Relaxed structures: F-43m AlP(100) on I-42d CaGeN2(001)

2 cells of AlP(100) on 1 of CaGeN2(001), with [001] along [010]; the film is strained by −0.5% and −0.5% in the plane and +0.5% along its normal. The learned potential PET-MAD placed the film on the substrate, for up to three pairs of terminations. DFT then relaxed up to 6 Å on each side of the interface, with the rest of the substrate held and the rest of the film rigid, and the same atoms of each slab alone.

The interface (14 Al, 11 Ca, 11 Ge, 22 N and 14 P atoms), relaxed in r2SCAN+rVV10:
72
Lattice="5.4352 0 0 0 5.4352 0 0 0 51.84" pbc="T T F"
N 0.778 1.96 6.641
Ca 2.791 2.735 7.026
Ge 0.262 0.447 7.315
N 1.355 4.582 8.027
N 4.088 0.88 8.117
Ca 0.104 2.784 8.962
Ge 2.734 5.411 8.985
N 3.634 4.009 9.805
N 1.813 1.285 9.941
Ca 5.413 0.003 10.766
Ge 2.728 2.687 10.759
N 1.351 3.634 11.608
N 4.066 1.784 11.681
Ca 2.718 0 12.525
Ge 0 2.718 12.525
N 0.928 1.359 13.409
N 4.507 4.076 13.409
Ge 0 0 14.292
Ca 2.718 2.718 14.292
N 4.076 0.928 15.175
N 1.359 4.507 15.175
Ge 2.718 0 16.059
Ca 0 2.718 16.059
N 1.789 1.359 16.942
N 3.646 4.076 16.942
Ca 0 0 17.826
Ge 2.718 2.718 17.826
N 4.076 1.789 18.709
N 1.359 3.646 18.709
Ca 2.718 0 19.592
Ge 0 2.718 19.592
N 0.931 1.389 20.494
N 4.519 4.078 20.496
Ge 0.033 0.007 21.354
Ca 2.793 2.666 21.458
N 1.461 4.514 22.101
N 4.178 0.863 22.404
Ca 0.102 2.808 22.984
Ge 2.713 5.353 23.159
N 1.798 1.378 23.91
N 3.669 3.897 23.933
Ca 5.198 0.229 24.697
Ge 2.739 2.607 24.968
P 1.247 3.91 26.059
N 3.807 1.541 26.16
Al 2.67 0.255 27.098
Al 5.021 2.604 27.197
P 1.111 1.361 28.503
P 3.859 4.184 28.5
Al 2.463 2.794 29.833
Al 5.242 0.014 29.915
P 3.844 1.42 31.22
P 1.148 4.104 31.28
Al 2.495 0.045 32.627
Al 5.212 2.762 32.627
P 1.136 1.404 34
P 3.853 4.121 34
Al 5.212 0.045 35.373
Al 2.495 2.762 35.373
P 3.853 1.404 36.746
P 1.136 4.121 36.746
Al 2.495 0.045 38.12
Al 5.212 2.762 38.12
P 1.134 1.403 39.469
P 3.851 4.118 39.505
Al 5.233 0.063 40.85
Al 2.473 2.738 40.856
P 3.853 1.397 42.239
P 1.132 4.121 42.239
Al 4.868 3.103 43.519
Al 2.84 5.13 43.524
P 3.826 4.085 45.219

The strained slab of F-43m AlP(100) alone (14 Al and 14 P atoms), relaxed in r2SCAN+rVV10:
28
Lattice="5.4352 0 0 0 5.4352 0 0 0 33.6" pbc="T T F"
P 1.113 4.146 6.947
Al 0.121 3.106 8.621
Al 2.152 5.136 8.622
P 1.139 1.405 9.915
P 3.852 4.117 9.915
Al 5.198 0.058 11.303
Al 2.509 2.747 11.309
P 3.855 1.401 12.69
P 1.135 4.121 12.67
Al 2.497 0.041 14.053
Al 5.214 2.759 14.053
P 1.138 1.4 15.426
P 3.855 4.118 15.426
Al 5.214 0.041 16.8
Al 2.497 2.759 16.8
P 3.855 1.4 18.173
P 1.138 4.118 18.173
Al 2.497 0.041 19.546
Al 5.214 2.759 19.546
P 1.137 1.4 20.895
P 3.853 4.115 20.931
Al 5.235 0.06 22.276
Al 2.475 2.735 22.283
P 3.855 1.393 23.666
P 1.135 4.118 23.666
Al 4.87 3.099 24.946
Al 2.842 5.127 24.951
P 3.828 4.082 26.646

The interface (14 Al, 11 Ca, 11 Ge, 22 N and 14 P atoms), relaxed in r2SCAN+rVV10:
72
Lattice="5.4352 0 0 0 5.4352 0 0 0 50.4" pbc="T T F"
N 0.778 1.96 6.593
Ca 2.791 2.735 6.978
Ge 0.262 0.447 7.266
N 1.355 4.582 7.978
N 4.088 0.88 8.068
Ca 0.104 2.784 8.914
Ge 2.734 5.411 8.937
N 3.634 4.009 9.756
N 1.813 1.285 9.893
Ca 5.413 0.003 10.717
Ge 2.728 2.687 10.71
N 4.066 1.784 11.632
N 1.351 3.634 11.559
Ca 2.718 0 12.477
Ge 0 2.718 12.477
N 0.928 1.359 13.36
N 4.507 4.076 13.36
Ge 0 0 14.243
Ca 2.718 2.718 14.243
N 4.076 0.928 15.127
N 1.359 4.507 15.127
Ge 2.718 0 16.01
Ca 0 2.718 16.01
N 1.789 1.359 16.893
N 3.646 4.076 16.893
Ca 0 0 17.777
Ge 2.718 2.718 17.777
N 4.076 1.789 18.66
N 1.359 3.646 18.66
Ca 2.718 0 19.544
Ge 0 2.718 19.544
N 4.5 4.082 20.359
N 0.876 1.392 20.543
Ge 5.327 5.415 21.334
Ca 2.747 2.8 21.389
N 3.849 0.837 22.085
N 1.143 4.607 22.439
Ca 0.066 2.476 22.818
Ge 2.694 5.33 23.224
N 3.538 3.729 23.601
N 2.339 1.022 24.66
Ca 5.339 4.851 24.697
N 5.284 2.225 25.019
Ge 3.498 2.499 25.041
Al 1.121 1.536 26.13
P 2.708 2.839 27.233
P 5.367 5.391 27.349
Al 4.149 1.466 28.615
Al 1.42 4.274 28.673
P 2.815 0.138 30.044
P 0.093 2.825 30.002
Al 1.434 1.478 31.404
Al 4.177 4.187 31.394
P 0.087 0.116 32.776
P 2.805 2.834 32.776
Al 4.163 1.475 34.149
Al 1.446 4.192 34.149
P 2.805 0.116 35.523
P 0.087 2.834 35.523
Al 1.446 1.475 36.896
Al 4.163 4.192 36.896
P 0.087 0.116 38.269
P 2.805 2.834 38.269
Al 4.166 1.475 39.627
Al 1.451 4.196 39.654
P 2.817 0.134 41.012
P 0.075 2.827 41.006
Al 1.443 1.481 42.408
Al 4.163 4.196 42.405
Al 4.152 1.477 43.796
P 2.619 3.024 43.822
P 0.264 5.378 43.823

The strained slab of F-43m AlP(100) alone (14 Al and 14 P atoms), relaxed in r2SCAN+rVV10:
28
Lattice="5.4352 0 0 0 5.4352 0 0 0 30.24" pbc="T T F"
Al 1.451 1.467 6.766
P 2.997 3.014 6.8
P 5.34 5.356 6.801
Al 4.17 1.468 8.23
Al 1.452 4.185 8.23
P 2.804 0.116 9.626
P 0.101 2.819 9.627
Al 1.452 1.466 11.007
Al 4.169 4.184 10.993
P 0.093 0.107 12.374
P 2.811 2.824 12.374
Al 4.17 1.466 13.747
Al 1.452 4.183 13.747
P 2.811 0.107 15.12
P 0.093 2.824 15.12
Al 1.452 1.466 16.493
Al 4.17 4.183 16.493
P 0.093 0.107 17.867
P 2.811 2.824 17.867
Al 4.172 1.466 19.224
Al 1.457 4.187 19.251
P 2.823 0.125 20.609
P 0.081 2.817 20.603
Al 1.45 1.472 22.005
Al 4.17 4.187 22.003
Al 4.158 1.468 23.394
P 2.625 3.014 23.419
P 0.27 5.368 23.42
